Relaxed surfaces of InSiTe3 (P-31m)

Miller indices refer to the conventional cell with roughly a = 7.1 Å, c = 7.5 Å. A slab's termination, or an adsorbate's site, needn't be the most stable one. Unless it was free, the lattice is the bulk crystal's, which may come from another functional.

A (0001) slab (6 In, 6 Si and 18 Te atoms), relaxed in r2SCAN+rVV10 with the first 10 atoms held:
30
Lattice="7.0764 0 0 -3.5382 6.1283 0 0 0 32.5537" pbc="T T F"
Te 4.679 0 14.382
Te 1.199 2.077 14.382
Te -2.339 4.052 14.382
Si 0 0 15.121
In 3.538 2.043 16.277
In 0 4.086 16.277
Si 0 0 17.432
Te 2.398 0 18.171
Te -1.199 2.077 18.171
Te 2.339 4.052 18.171
Te 4.68 0 7.171
Te 1.198 2.076 7.171
Te -2.34 4.053 7.171
Si 0 0 7.911
In 3.538 2.043 9.06
In 0 4.086 9.06
Si 0 0 10.221
Te 2.4 0 10.955
Te -1.2 2.078 10.955
Te 2.338 4.05 10.955
Te 4.677 0 21.598
Te 1.2 2.078 21.598
Te -2.338 4.05 21.598
Si 0 0 22.333
In 3.538 2.043 23.494
In 0 4.086 23.494
Si 0 0 24.643
Te 2.397 0 25.383
Te -1.198 2.076 25.383
Te 2.34 4.053 25.383
